Relaxed crystal structures

MgMnN2 (R-3m), relaxed in r2SCAN:
{"group": "R-3m", "cell": {"a": 2.92, "c": 14.7}, "sites": [["Mg", "3a", 0, 0, 0], ["Mn", "3b", 0, 0, 0.5], ["N", "6c", 0, 0, 0.2413]]}

CrMnP2 (Pmc21), relaxed in r2SCAN:
{"group": "Pmc2_1", "cell": {"a": 3.448, "b": 5.999, "c": 5.414}, "sites": [["Cr", "2a", 0, 0.0369, 0], ["Mn", "2b", 0.5, 0.4525, 0.0216], ["P", "2a", 0, 0.3276, 0.3032], ["P", "2b", 0.5, 0.1756, 0.7116]]}

CrMnB2 (Amm2), relaxed in r2SCAN:
{"group": "Amm2", "cell": {"a": 2.908, "b": 2.979, "c": 7.732}, "sites": [["Cr", "2a", 0, 0, 0], ["Mn", "2b", 0.5, 0, 0.2867], ["B", "2a", 0, 0, 0.7091], ["B", "2b", 0.5, 0, 0.5757]]}
